Relaxed structures from a DFT study of an O vacancy in a stack of monoclinic HfO2(010) between Mo(110) electrodes

They can include metastable forms and reference structures, such as a clean host or a free molecule. Learned potentials proposed many of the starting structures, and made any amorphous part.

A periodic cell (Hf56Mo75O111), relaxed in r2SCAN:
242
Lattice="10.59 0 0 -1.6816 10.0883 0 0.6864 0.2743 29.7696" pbc="T T T"
Mo 3.651 1.613 0.008
Mo 1.234 3.601 0.034
Mo 6.793 7.622 0.026
Mo 9.122 2.895 0.069
Mo 1.386 6.321 0.129
Mo 1.674 8.908 0.081
Mo 8.988 0.211 0.175
Mo 6.67 5.014 0.162
Mo 4.939 0.594 2.151
Mo 7.592 1.244 2.18
Mo -0.218 1.927 2.248
Mo 2.445 2.604 2.213
Mo 5.148 3.274 2.164
Mo 7.897 3.966 2.195
Mo -0.047 4.607 2.211
Mo 2.715 5.303 2.167
Mo 5.385 5.946 2.194
Mo 8.14 6.686 2.218
Mo 0.237 7.272 2.212
Mo 3.005 7.991 2.167
Mo 5.686 8.658 2.182
Mo 8.423 9.348 2.219
Mo 0.526 9.997 2.191
Mo 8.842 0.249 4.431
Mo 0.965 0.922 4.423
Mo 3.683 1.601 4.385
Mo 6.394 2.278 4.388
Mo 9.091 2.943 4.424
Mo 1.222 3.613 4.411
Mo 3.944 4.291 4.399
Mo 6.641 4.967 4.419
Mo 9.36 5.626 4.435
Mo 1.474 6.284 4.398
Mo 4.198 6.982 4.4
Mo 6.915 7.646 4.404
Mo -0.977 8.323 4.446
Mo 1.745 8.992 4.379
Mo 4.452 9.668 4.412
Mo 2.945 7.96 6.547
Mo 4.92 0.569 6.604
Mo 7.629 1.268 6.597
Mo 2.483 2.626 6.59
Mo 5.171 3.276 6.617
Mo 7.89 3.968 6.632
Mo -0.012 4.622 6.638
Mo 2.702 5.284 6.594
Mo 5.449 5.972 6.648
Mo 0.263 7.323 6.624
Mo 0.516 10.023 6.618
Mo 10.316 1.929 6.656
Mo 8.103 6.648 6.694
Mo 5.664 8.652 6.657
Mo 8.378 9.331 6.664
Mo 1.066 0.937 8.722
Mo 6.382 2.299 8.718
Mo 4.001 7.024 8.664
Mo 1.742 8.957 8.696
Mo 8.728 0.223 8.833
Mo 3.731 1.655 8.821
Mo 9.032 2.915 8.811
Mo 1.371 3.559 8.763
Mo 9.451 5.606 8.781
Mo -0.974 8.328 8.826
Mo 4.513 9.728 8.792
Mo 3.939 4.317 8.854
Mo 6.49 5.017 8.898
Mo 1.41 6.191 8.934
Mo 7.018 7.645 8.957
O 3.433 8.587 10.265
O 9.499 4.194 10.425
O 0.436 9.179 10.381
O 9.047 1.465 10.562
O 6.67 6.307 10.696
O 3.543 1.428 10.842
O 1.463 6.461 10.975
Hf 5.196 2.523 11.325
Hf 0.037 2.62 11.328
Hf 4.974 7.451 11.278
Hf -0.3 7.416 11.395
Hf 7.928 4.849 11.621
Hf 2.678 4.923 11.609
Hf 2.102 9.731 11.73
Hf 7.463 9.874 11.776
O 5.539 0.733 12.26
O 0.28 0.808 12.284
O 4.416 5.871 12.328
O 9.653 5.854 12.439
O 1.372 3.527 12.634
O 6.636 3.499 12.617
O 6.042 8.524 12.665
O 3.998 3.463 12.806
O 8.678 8.457 12.793
O 9.315 3.401 12.87
O 3.38 8.407 12.92
O 0.748 8.471 12.854
O 8.147 0.827 13.218
O 2.905 0.778 13.304
O 7.171 5.872 13.266
O 1.958 5.815 13.396
Hf 0.152 4.851 13.894
Hf 5.426 4.851 13.852
Hf 4.703 9.845 13.854
Hf -0.546 9.857 13.881
Hf 2.776 2.564 14.287
Hf 8.064 2.578 14.294
Hf 7.3 7.601 14.3
Hf 2.021 7.593 14.354
O 6.277 1.539 14.88
O 1 1.551 14.884
O 5.436 6.621 14.898
O 0.154 6.6 14.954
O 4.19 3.97 15.338
O 8.703 9.01 15.331
O 1.537 3.946 15.431
O 6.827 3.969 15.391
O 9.485 3.977 15.367
O 3.414 9.027 15.393
O 6.064 9 15.393
O 0.752 9.007 15.464
O 8.952 1.549 15.817
O 8.112 6.587 15.846
O 3.648 1.566 15.854
O 2.829 6.594 15.921
Hf 5.429 2.575 16.447
Hf 0.139 2.58 16.457
Hf -0.688 7.626 16.484
Hf 4.613 7.615 16.48
Hf 2.852 4.814 16.911
Hf 8.14 4.824 16.895
Hf 2.032 9.882 16.91
Hf 7.321 9.879 16.884
O 5.478 0.836 17.53
O 10.772 0.82 17.507
O 4.641 5.85 17.528
O 9.906 5.864 17.542
O 1.431 3.439 17.942
O 6.728 3.443 17.92
O 5.893 8.493 17.931
O 4.084 3.439 18.033
O 9.376 3.433 18.01
O 0.6 8.484 17.959
O 3.25 8.494 18.049
O 8.532 8.49 18.012
O 2.831 0.822 18.445
O 8.116 0.819 18.418
O 7.269 5.866 18.432
O 1.99 5.859 18.453
Hf 0.211 4.838 19.061
Hf 5.507 4.832 19.064
Hf -0.627 9.884 19.056
Hf 4.665 9.878 19.063
Hf 2.794 2.578 19.506
Hf 8.094 2.575 19.484
Hf 1.951 7.619 19.507
Hf 7.242 7.618 19.489
O 1.027 1.549 20.11
O 6.323 1.542 20.131
O 0.181 6.593 20.125
O 5.466 6.591 20.127
O 9.511 3.973 20.514
O 8.666 9.008 20.51
O 1.577 3.974 20.626
O 4.223 3.973 20.556
O 6.871 3.967 20.61
O 0.722 9.015 20.627
O 3.374 9.014 20.552
O 6.016 9.004 20.626
O 8.981 1.541 20.998
O 8.115 6.585 21.023
O 3.668 1.558 21.051
O 2.821 6.59 21.059
Hf 0.159 2.596 21.647
Hf -0.712 7.631 21.649
Hf 5.457 2.585 21.657
Hf 4.59 7.612 21.676
Hf 2.879 4.841 22.117
Hf 8.156 4.832 22.086
Hf 2.012 9.875 22.092
Hf 7.301 9.879 22.067
O 5.469 0.834 22.725
O 10.773 0.815 22.674
O 4.659 5.855 22.735
O 9.935 5.856 22.686
O 6.764 3.438 23.123
O 9.398 3.419 23.133
O 1.481 3.468 23.132
O 0.557 8.509 23.14
O 3.204 8.491 23.232
O 5.842 8.485 23.167
O 8.493 8.473 23.166
O 4.125 3.452 23.258
O 8.112 0.785 23.607
O 2.893 0.784 23.683
O 2.032 5.886 23.689
O 7.301 5.869 23.669
Hf 0.222 4.874 24.227
Hf -0.698 9.897 24.238
Hf 5.547 4.822 24.291
Hf 4.601 9.895 24.26
Hf 2.859 2.56 24.683
Hf 8.179 2.551 24.651
Hf 1.86 7.659 24.708
Hf 7.195 7.655 24.682
O 1.087 1.596 25.169
O 0.098 6.642 25.246
O 6.423 1.499 25.361
O 5.417 6.586 25.35
O 9.536 3.998 25.569
O 8.533 9.064 25.639
O 6.946 3.885 25.779
O 4.321 4.031 25.836
O 3.243 9.056 25.769
O 1.63 3.929 25.899
O 0.572 8.984 25.872
O 5.885 8.983 25.888
O 9.25 1.491 26.095
O 3.887 1.671 26.247
O 2.698 6.651 26.333
O 7.999 6.684 26.306
Hf 4.457 7.657 26.798
Hf 0.353 2.559 26.894
Hf 9.739 7.689 26.867
Hf 5.7 2.563 26.99
Hf 8.303 4.829 27.157
Hf 2.975 4.851 27.201
Hf 1.562 10.145 27.241
Hf 6.997 10.06 27.223
O 1.506 1.021 27.615
O 10.046 5.834 27.637
O 7.207 1.321 27.922
O 9.36 3.267 27.928
O 4.54 5.999 28.064
O 6.663 4.102 28.288
O 8.514 9.062 28.312
O 4.953 0.346 28.402
Mo 10.052 6.022 29.629
Mo 5.036 9.987 29.568
Mo 1.707 1.298 29.65
Mo 4.559 4.494 29.678
Mo 4.98 7.302 29.725
Mo -0.296 8.579 29.71
Mo 7.164 2.502 29.764

A periodic cell (Hf56Mo75O111), relaxed in r2SCAN:
242
Lattice="10.59 0 0 -1.6816 10.0883 0 0.6864 0.2743 29.7696" pbc="T T T"
Mo 3.674 1.594 0.001
Mo 1.251 3.587 0.03
Mo 6.825 7.607 0.017
Mo 9.145 2.884 0.061
Mo 1.423 6.292 0.117
Mo 1.703 8.891 0.066
Mo 9.018 0.198 0.163
Mo 6.697 5.006 0.167
Mo 4.971 0.571 2.137
Mo 5.18 3.252 2.149
Mo 7.625 1.226 2.176
Mo -0.185 1.911 2.237
Mo 2.477 2.588 2.197
Mo 7.934 3.947 2.192
Mo -0.012 4.591 2.207
Mo 2.743 5.283 2.156
Mo 5.415 5.928 2.182
Mo 8.184 6.669 2.199
Mo 0.274 7.254 2.208
Mo 3.04 7.974 2.155
Mo 5.722 8.639 2.17
Mo 8.456 9.329 2.209
Mo 0.557 9.977 2.176
Mo 8.888 0.233 4.406
Mo 1.004 0.9 4.414
Mo 3.718 1.572 4.364
Mo 6.435 2.248 4.376
Mo 9.135 2.919 4.42
Mo 1.255 3.591 4.398
Mo 3.973 4.267 4.381
Mo 6.689 4.942 4.395
Mo 9.401 5.605 4.435
Mo 1.511 6.27 4.388
Mo 4.223 6.956 4.383
Mo 6.951 7.62 4.383
Mo -0.932 8.307 4.437
Mo 1.783 8.968 4.383
Mo 4.485 9.638 4.404
Mo 4.952 0.525 6.591
Mo 7.664 1.234 6.579
Mo 10.357 1.914 6.645
Mo 2.52 2.603 6.576
Mo 5.199 3.231 6.566
Mo 7.935 3.954 6.642
Mo 2.733 5.26 6.567
Mo 5.492 5.942 6.601
Mo 0.307 7.301 6.622
Mo 2.997 7.926 6.584
Mo 5.733 8.646 6.595
Mo 8.415 9.309 6.65
Mo 0.572 10.004 6.608
Mo 0.045 4.623 6.657
Mo 8.151 6.634 6.673
Mo 4.305 6.851 8.598
Mo 1.107 0.943 8.728
Mo 6.426 2.213 8.699
Mo 1.794 8.91 8.735
Mo 8.778 0.193 8.818
Mo 3.762 1.667 8.768
Mo 9.103 2.873 8.785
Mo 1.411 3.548 8.757
Mo 4.018 4.259 8.842
Mo 6.58 4.854 8.813
Mo 9.468 5.7 8.847
Mo -0.883 8.371 8.783
Mo 4.546 9.68 8.79
Mo 1.507 6.225 8.945
Mo 7.009 7.614 8.95
O 7.59 5.996 10.235
O 9.567 4.145 10.403
O 3.275 9.015 10.382
O 0.408 9.212 10.399
O 9.061 1.462 10.558
O 3.535 1.472 10.802
O 1.501 6.505 11.003
Hf 0.098 2.584 11.294
Hf 5.196 2.555 11.293
Hf 4.599 7.723 11.319
Hf -0.305 7.417 11.387
Hf 2.701 4.928 11.583
Hf 8.048 4.699 11.742
Hf 1.973 9.844 11.807
Hf 7.407 9.866 11.761
O 4.429 5.96 12.247
O 0.244 0.789 12.298
O 5.432 0.825 12.391
O 9.694 5.842 12.474
O 1.377 3.535 12.64
O 5.939 8.552 12.639
O 6.628 3.461 12.671
O 3.99 3.52 12.797
O 8.606 8.45 12.785
O 9.328 3.371 12.89
O 0.669 8.493 12.889
O 3.289 8.451 12.919
O 7.123 5.912 13.135
O 8.115 0.834 13.229
O 2.818 0.844 13.343
O 1.979 5.821 13.415
Hf 5.399 4.884 13.797
Hf 0.182 4.845 13.917
Hf -0.616 9.882 13.91
Hf 4.666 9.894 13.882
Hf 2.756 2.62 14.305
Hf 8.054 2.57 14.334
Hf 7.256 7.605 14.271
Hf 1.972 7.597 14.377
O 0.966 1.586 14.907
O 5.416 6.629 14.876
O 6.298 1.542 14.954
O 0.159 6.596 14.982
O 4.181 3.999 15.328
O 8.663 9.016 15.335
O 6.814 4 15.38
O 9.478 3.979 15.376
O 3.383 9.039 15.391
O 6.041 9.001 15.395
O 1.53 3.968 15.456
O 0.714 9.027 15.48
O 8.942 1.55 15.841
O 8.1 6.583 15.796
O 3.634 1.591 15.854
O 2.816 6.614 15.934
Hf 0.121 2.59 16.485
Hf 5.408 2.609 16.457
Hf -0.714 7.64 16.49
Hf 4.597 7.629 16.477
Hf 2.843 4.837 16.927
Hf 8.122 4.839 16.89
Hf 2.011 9.905 16.916
Hf 7.297 9.878 16.896
O 10.75 0.823 17.524
O 5.448 0.861 17.546
O 4.634 5.867 17.528
O 9.881 5.882 17.547
O 6.714 3.46 17.92
O 5.872 8.504 17.934
O 9.355 3.45 18.018
O 1.416 3.454 17.956
O 4.068 3.46 18.04
O 0.582 8.495 17.967
O 3.233 8.511 18.046
O 8.512 8.491 18.012
O 2.81 0.838 18.447
O 8.096 0.829 18.423
O 7.252 5.885 18.423
O 1.973 5.875 18.457
Hf 5.497 4.846 19.071
Hf 0.193 4.854 19.068
Hf -0.641 9.892 19.065
Hf 4.646 9.894 19.064
Hf 2.78 2.591 19.516
Hf 8.082 2.584 19.492
Hf 1.938 7.635 19.512
Hf 7.227 7.627 19.498
O 1.018 1.558 20.12
O 6.312 1.556 20.137
O 0.169 6.606 20.129
O 5.456 6.6 20.131
O 9.501 3.982 20.52
O 8.654 9.015 20.512
O 1.565 3.987 20.631
O 4.212 3.983 20.558
O 6.86 3.981 20.611
O 0.711 9.026 20.632
O 3.362 9.025 20.553
O 6.003 9.014 20.629
O 8.972 1.549 21
O 8.105 6.592 21.024
O 3.658 1.567 21.053
O 2.811 6.6 21.06
Hf 0.149 2.605 21.655
Hf 5.446 2.595 21.664
Hf -0.722 7.639 21.658
Hf 4.579 7.622 21.681
Hf 8.148 4.84 22.092
Hf 2.87 4.851 22.121
Hf 2.003 9.885 22.098
Hf 7.291 9.887 22.072
O 5.461 0.842 22.726
O 10.764 0.821 22.678
O 4.651 5.864 22.737
O 9.927 5.863 22.689
O 6.756 3.447 23.126
O 9.389 3.425 23.136
O 1.474 3.475 23.134
O 0.55 8.516 23.142
O 3.197 8.498 23.233
O 5.836 8.492 23.169
O 8.485 8.48 23.168
O 4.117 3.46 23.257
O 8.104 0.794 23.607
O 2.886 0.791 23.685
O 2.026 5.892 23.691
O 7.295 5.876 23.673
Hf 0.215 4.878 24.233
Hf -0.703 9.905 24.242
Hf 5.54 4.83 24.294
Hf 4.596 9.903 24.262
Hf 2.856 2.569 24.688
Hf 8.174 2.558 24.658
Hf 1.857 7.663 24.711
Hf 7.189 7.66 24.687
O 1.084 1.604 25.169
O 0.095 6.647 25.243
O 6.417 1.506 25.357
O 5.411 6.594 25.351
O 9.528 4.006 25.571
O 8.528 9.069 25.642
O 6.939 3.891 25.79
O 4.314 4.034 25.828
O 3.238 9.063 25.769
O 1.624 3.936 25.903
O 0.568 8.987 25.87
O 5.881 8.99 25.886
O 9.251 1.493 26.088
O 3.887 1.674 26.244
O 2.696 6.657 26.334
O 7.996 6.687 26.307
Hf 4.454 7.667 26.803
Hf 0.352 2.56 26.897
Hf 9.741 7.688 26.868
Hf 5.697 2.561 26.994
Hf 8.295 4.835 27.167
Hf 2.975 4.854 27.202
Hf 1.574 10.14 27.235
Hf 7.009 10.056 27.219
O 1.519 1.024 27.608
O 10.048 5.828 27.624
O 7.22 1.326 27.911
O 9.352 3.266 27.924
O 4.547 5.998 28.054
O 6.641 4.104 28.306
O 8.534 9.057 28.306
O 4.974 0.338 28.386
Mo 1.728 1.282 29.64
Mo 4.619 4.459 29.64
Mo 10.099 6.013 29.618
Mo 5.064 9.976 29.553
Mo 5.005 7.286 29.72
Mo -0.256 8.565 29.699
Mo 7.204 2.485 29.756

A periodic cell (Hf56Mo75O111), relaxed in r2SCAN:
242
Lattice="10.59 0 0 -1.6816 10.0883 0 0.6864 0.2743 29.7696" pbc="T T T"
Mo 3.681 1.602 0
Mo 1.256 3.591 0.031
Mo 6.833 7.608 0.02
Mo 9.164 2.89 0.06
Mo 1.432 6.305 0.119
Mo 1.721 8.893 0.071
Mo 9.027 0.198 0.164
Mo 6.704 5.008 0.167
Mo 4.986 0.573 2.146
Mo 7.638 1.229 2.176
Mo -0.174 1.913 2.238
Mo 2.493 2.587 2.2
Mo 5.196 3.253 2.15
Mo 7.947 3.951 2.191
Mo 0.006 4.595 2.209
Mo 2.762 5.284 2.16
Mo 5.425 5.929 2.187
Mo 8.196 6.672 2.205
Mo 0.29 7.254 2.207
Mo 3.05 7.979 2.162
Mo 5.732 8.641 2.174
Mo 8.47 9.334 2.211
Mo 0.573 9.983 2.179
Mo 8.899 0.232 4.414
Mo 1.026 0.904 4.407
Mo 3.735 1.578 4.378
Mo 6.448 2.251 4.375
Mo 9.149 2.922 4.42
Mo 1.271 3.598 4.402
Mo 3.986 4.268 4.391
Mo 6.699 4.94 4.393
Mo 9.42 5.607 4.428
Mo 1.532 6.277 4.399
Mo 4.25 6.959 4.4
Mo 6.964 7.62 4.396
Mo -0.915 8.309 4.435
Mo 1.799 8.968 4.389
Mo 4.501 9.641 4.407
Mo 4.977 0.539 6.593
Mo 7.684 1.234 6.592
Mo 10.378 1.924 6.642
Mo 2.522 2.595 6.57
Mo 5.233 3.241 6.598
Mo 7.951 3.944 6.616
Mo 0.048 4.622 6.64
Mo 2.754 5.268 6.579
Mo 5.499 5.919 6.606
Mo 0.326 7.303 6.638
Mo 3.015 7.936 6.609
Mo 5.744 8.628 6.633
Mo 8.456 9.323 6.62
Mo 0.576 10.002 6.619
Mo 8.164 6.621 6.662
Mo 1.099 0.918 8.724
Mo 6.439 2.261 8.704
Mo 4.352 6.753 8.68
Mo 1.835 8.939 8.736
Mo 8.804 0.243 8.815
Mo 3.756 1.65 8.791
Mo 9.087 2.921 8.796
Mo 1.396 3.566 8.756
Mo 3.959 4.17 8.821
Mo 9.425 5.636 8.824
Mo -0.949 8.301 8.813
Mo 4.499 9.694 8.782
Mo 6.628 4.983 8.924
Mo 1.573 6.227 8.92
Mo 7.053 7.746 8.877
O 5.946 6.591 10.191
O 9.631 4.183 10.42
O 3.275 9.013 10.399
O 0.398 9.192 10.386
O 9.018 1.496 10.58
O 3.53 1.454 10.807
O 1.482 6.473 10.982
Hf 0.092 2.572 11.292
Hf 5.188 2.557 11.297
Hf 4.611 7.702 11.333
Hf -0.293 7.398 11.376
Hf 2.676 4.908 11.588
Hf 8.042 4.703 11.685
Hf 1.971 9.83 11.82
Hf 7.395 9.886 11.765
O 0.238 0.789 12.292
O 4.344 5.948 12.29
O 5.422 0.823 12.398
O 9.652 5.862 12.482
O 1.353 3.524 12.646
O 5.932 8.573 12.637
O 6.629 3.467 12.656
O 9.29 3.386 12.85
O 3.977 3.5 12.796
O 8.589 8.474 12.8
O 3.281 8.444 12.938
O 0.657 8.486 12.891
O 7.079 5.945 13.036
O 8.107 0.843 13.231
O 2.805 0.838 13.345
O 1.93 5.823 13.402
Hf 5.387 4.885 13.771
Hf 0.153 4.853 13.907
Hf -0.627 9.873 13.911
Hf 4.656 9.894 13.886
Hf 2.741 2.615 14.306
Hf 8.038 2.582 14.321
Hf 7.25 7.599 14.253
Hf 1.96 7.593 14.378
O 0.952 1.581 14.905
O 5.423 6.618 14.87
O 6.289 1.547 14.951
O 0.148 6.591 14.991
O 4.169 3.999 15.319
O 8.656 9.014 15.342
O 6.803 4.009 15.368
O 9.462 3.973 15.361
O 3.379 9.041 15.4
O 6.038 8.994 15.385
O 1.514 3.967 15.452
O 0.707 9.023 15.48
O 8.928 1.552 15.835
O 8.097 6.572 15.771
O 3.623 1.59 15.854
O 2.817 6.607 15.921
Hf 5.397 2.613 16.449
Hf 0.108 2.588 16.479
Hf -0.724 7.64 16.489
Hf 4.595 7.623 16.468
Hf 2.832 4.832 16.919
Hf 8.109 4.839 16.884
Hf 2.005 9.903 16.916
Hf 7.288 9.88 16.887
O 10.739 0.824 17.522
O 5.438 0.864 17.546
O 4.623 5.866 17.526
O 9.864 5.882 17.548
O 6.704 3.461 17.914
O 5.864 8.505 17.928
O 1.405 3.452 17.954
O 4.058 3.461 18.036
O 9.344 3.45 18.011
O 0.574 8.495 17.966
O 3.226 8.508 18.044
O 8.502 8.491 18.011
O 2.801 0.838 18.446
O 8.088 0.829 18.42
O 1.962 5.876 18.447
O 7.239 5.888 18.413
Hf 5.489 4.846 19.066
Hf 0.185 4.853 19.062
Hf -0.649 9.893 19.062
Hf 4.638 9.894 19.059
Hf 2.773 2.591 19.513
Hf 8.075 2.582 19.488
Hf 1.933 7.634 19.509
Hf 7.221 7.627 19.495
O 1.013 1.557 20.119
O 6.307 1.555 20.135
O 0.165 6.604 20.128
O 5.451 6.599 20.13
O 9.495 3.981 20.516
O 8.649 9.015 20.511
O 1.559 3.987 20.629
O 4.207 3.982 20.557
O 6.855 3.98 20.607
O 0.706 9.025 20.63
O 3.357 9.024 20.551
O 5.998 9.013 20.626
O 8.968 1.549 20.997
O 8.101 6.591 21.019
O 3.654 1.566 21.051
O 2.808 6.599 21.056
Hf 0.145 2.605 21.653
Hf 5.442 2.595 21.661
Hf -0.726 7.64 21.655
Hf 4.575 7.622 21.679
Hf 2.867 4.85 22.119
Hf 8.143 4.839 22.088
Hf 2 9.884 22.095
Hf 7.288 9.887 22.069
O 5.457 0.843 22.727
O 10.76 0.823 22.678
O 4.648 5.864 22.737
O 9.922 5.863 22.687
O 6.753 3.447 23.124
O 9.386 3.427 23.135
O 1.471 3.476 23.133
O 0.548 8.516 23.141
O 3.195 8.498 23.232
O 5.833 8.492 23.168
O 8.483 8.48 23.168
O 4.114 3.461 23.258
O 8.101 0.795 23.605
O 2.883 0.792 23.682
O 2.023 5.894 23.687
O 7.292 5.876 23.67
Hf 0.213 4.88 24.229
Hf -0.704 9.905 24.241
Hf 5.539 4.829 24.294
Hf 4.595 9.903 24.26
Hf 2.857 2.567 24.69
Hf 8.175 2.557 24.658
Hf 1.857 7.664 24.711
Hf 7.189 7.659 24.686
O 1.085 1.604 25.17
O 0.096 6.648 25.243
O 6.42 1.504 25.359
O 5.412 6.594 25.351
O 9.532 4.005 25.572
O 8.53 9.069 25.643
O 6.942 3.89 25.79
O 4.318 4.032 25.833
O 3.24 9.062 25.77
O 1.629 3.935 25.903
O 0.57 8.989 25.87
O 5.883 8.991 25.887
O 9.253 1.493 26.088
O 3.89 1.67 26.244
O 2.7 6.654 26.332
O 8 6.687 26.306
Hf 4.457 7.667 26.804
Hf 0.355 2.561 26.896
Hf 9.745 7.69 26.868
Hf 5.703 2.556 26.996
Hf 8.3 4.835 27.166
Hf 2.979 4.854 27.204
Hf 1.577 10.139 27.241
Hf 7.016 10.055 27.218
O 1.524 1.029 27.61
O 10.053 5.831 27.627
O 7.229 1.322 27.913
O 9.354 3.265 27.927
O 4.554 5.998 28.055
O 6.651 4.103 28.305
O 8.542 9.057 28.308
O 4.982 0.343 28.386
Mo 1.738 1.282 29.644
Mo 10.099 6.012 29.621
Mo 5.073 9.981 29.562
Mo 4.621 4.47 29.651
Mo 5.017 7.289 29.717
Mo -0.248 8.568 29.697
Mo 7.218 2.484 29.759
